Relaxed structures: Zr3Co2Ga4

One point defect at a time was put into Zr3Co2Ga4: Ga-on-Co antisite (next to 3 Ga and 6 Zr); Co-on-Ga antisite (9-fold site); Co-on-Ga antisite (12-fold site). The perfect cell has 27 atoms. Its lattice was held, and the atoms relaxed.

Zr3Co2Ga4 (P-6), relaxed in r2SCAN:
{"group": "P-6", "cell": {"a": 6.615, "c": 3.806}, "sites": [["Co", "1a", 0, 0, 0], ["Co", "1d", "1/3", "2/3", 0.5], ["Ga", "1f", "2/3", "1/3", 0.5], ["Ga", "3k", 0.012, 0.2504, 0.5], ["Zr", "3j", 0.0153, 0.6024, 0]]}

Zr3Co2Ga4 (started in P-6), relaxed in PBEsol:
{"group": "P3", "cell": {"a": 6.597, "c": 3.75}, "sites": [["Co", "1a", 0, 0, 0.0001], ["Co", "1b", "1/3", "2/3", 0.5001], ["Ga", "1c", "2/3", "1/3", 0.5001], ["Ga", "3d", 0.0107, 0.2512, 0.5], ["Zr", "3d", 0.0158, 0.6028, 0.9999]]}

A neutral Ga-on-Co antisite (next to 3 Ga and 6 Zr) in Zr3Co2Ga4 (P-6), 27-atom cell, relaxed in r2SCAN:
{"group": "R3", "cell": {"a": 11.457, "c": 11.417}, "sites": [["Co", "3a", 0, 0, 0.1633], ["Co", "3a", 0, 0, 0.835], ["Co", "9b", 0.0006, 0.6659, 0], ["Ga", "3a", 0, 0, 0.5003], ["Ga", "9b", 0.0067, 0.3385, 0.1667], ["Ga", "9b", 0.0759, 0.8246, 0.5012], ["Ga", "9b", 0.077, 0.8293, 0.1648], ["Ga", "9b", 0.0802, 0.8331, 0.8343], ["Zr", "9b", 0.1913, 0.0646, 0.0003], ["Zr", "9b", 0.194, 0.0645, 0.3246], ["Zr", "9b", 0.1958, 0.0682, 0.6751]]}

A neutral Ga-on-Co antisite (next to 3 Ga and 6 Zr) in Zr3Co2Ga4 (P-6), 27-atom cell, relaxed in PBEsol:
{"group": "R3", "cell": {"a": 11.426, "c": 11.251}, "sites": [["Co", "3a", 0, 0, 0.1624], ["Co", "3a", 0, 0, 0.8359], ["Co", "9b", 0.0006, 0.6659, 0], ["Ga", "3a", 0, 0, 0.5005], ["Ga", "9b", 0.0066, 0.3383, 0.1667], ["Ga", "9b", 0.0767, 0.8258, 0.5012], ["Ga", "9b", 0.0778, 0.8301, 0.1648], ["Ga", "9b", 0.0808, 0.8335, 0.8343], ["Zr", "9b", 0.1915, 0.0647, 0.0003], ["Zr", "9b", 0.1939, 0.0643, 0.3249], ["Zr", "9b", 0.1958, 0.0682, 0.6749]]}

A neutral Co-on-Ga antisite (9-fold site) in Zr3Co2Ga4 (P-6), 27-atom cell, relaxed in r2SCAN:
{"group": "R3", "cell": {"a": 11.457, "c": 11.417}, "sites": [["Co", "3a", 0, 0, 0.1669], ["Co", "9b", 0.0006, 0.3349, 0.3334], ["Co", "9b", 0.0012, 0.6677, 0.5005], ["Ga", "3a", 0, 0, 0.4989], ["Ga", "3a", 0, 0, 0.8334], ["Ga", "9b", 0.0747, 0.4953, 0.1658], ["Ga", "9b", 0.079, 0.4986, 0.8331], ["Ga", "9b", 0.0795, 0.4974, 0.5012], ["Zr", "9b", 0.1879, 0.727, 0.3323], ["Zr", "9b", 0.1932, 0.726, 0.6762], ["Zr", "9b", 0.1957, 0.7298, 0.9911]]}

A neutral Co-on-Ga antisite (9-fold site) in Zr3Co2Ga4 (P-6), 27-atom cell, relaxed in PBEsol:
{"group": "R3", "cell": {"a": 11.426, "c": 11.251}, "sites": [["Co", "3a", 0, 0, 0.1668], ["Co", "9b", 0.0005, 0.335, 0.3334], ["Co", "9b", 0.0013, 0.6678, 0.5004], ["Ga", "3a", 0, 0, 0.4989], ["Ga", "3a", 0, 0, 0.8334], ["Ga", "9b", 0.0756, 0.4963, 0.1657], ["Ga", "9b", 0.0798, 0.4994, 0.8331], ["Ga", "9b", 0.0805, 0.4984, 0.5013], ["Zr", "9b", 0.1875, 0.7269, 0.3322], ["Zr", "9b", 0.1932, 0.7261, 0.6766], ["Zr", "9b", 0.1953, 0.7296, 0.991]]}

A neutral Co-on-Ga antisite (12-fold site) in Zr3Co2Ga4 (P-6), 27-atom cell, spin-polarized, relaxed in r2SCAN (doubtful):
27
Lattice="6.6148 0 3.8057 -3.3074 5.7286 3.8057 -3.3074 -5.7286 3.8057" pbc="T T T"
Ga 0.858 -1.376 1.933
Ga -1.607 -0.038 1.875
Ga 0.73 1.443 1.889
Zr -1.417 -2.264 3.792
Co -0.012 0.018 3.809
Zr 2.648 -0.035 3.82
Zr -1.259 2.369 3.859
Ga -0.019 -3.813 5.709
Co -3.461 -1.871 5.682
Co 3.319 -1.913 5.652
Ga 0.85 -1.379 5.692
Ga -1.614 -0.074 5.715
Ga 0.778 1.431 5.731
Ga -3.306 1.891 5.721
Ga 3.378 2.026 5.692
Co -0.016 3.81 5.797
Zr 2.048 -3.363 7.547
Co -6.543 -0.067 7.546
Zr -1.465 -2.294 7.614
Zr 2.718 -0.055 7.553
Zr -1.279 2.317 7.622
Zr 1.919 3.425 7.626
Zr -3.923 -0.092 7.652
Co 0.054 -0.083 7.671
Co 0.832 -1.312 9.501
Ga -1.621 -0.103 9.535
Ga 0.794 1.403 9.504

A neutral Co-on-Ga antisite (12-fold site) in Zr3Co2Ga4 (P-6), 27-atom cell, spin-polarized, relaxed in PBEsol:
27
Lattice="6.597 0 3.7503 -3.2985 5.7131 3.7503 -3.2985 -5.7131 3.7503" pbc="T T T"
Ga 0.858 -1.371 1.875
Ga -1.619 -0.041 1.881
Ga 0.755 1.424 1.858
Zr -1.406 -2.258 3.754
Zr 2.666 -0.088 3.771
Co 0.016 0.004 3.762
Zr -1.241 2.366 3.755
Ga -0.001 -3.83 5.618
Co -3.334 -1.907 5.611
Co 3.314 -1.912 5.64
Ga 0.862 -1.389 5.64
Ga -1.609 -0.057 5.635
Ga 0.778 1.434 5.647
Ga -3.285 1.917 5.621
Ga 3.351 2.003 5.632
Co -0.023 3.807 5.625
Zr 2.045 -3.36 7.492
Zr -1.426 -2.277 7.504
Zr -3.955 -0.113 7.457
Zr 2.664 -0.09 7.519
Co 0.013 -0.029 7.544
Zr -1.243 2.358 7.506
Zr 1.896 3.462 7.49
Co 0.769 -1.341 9.361
Ga -1.641 -0.093 9.362
Ga 0.794 1.405 9.375
Co 0.003 -0.026 11.203
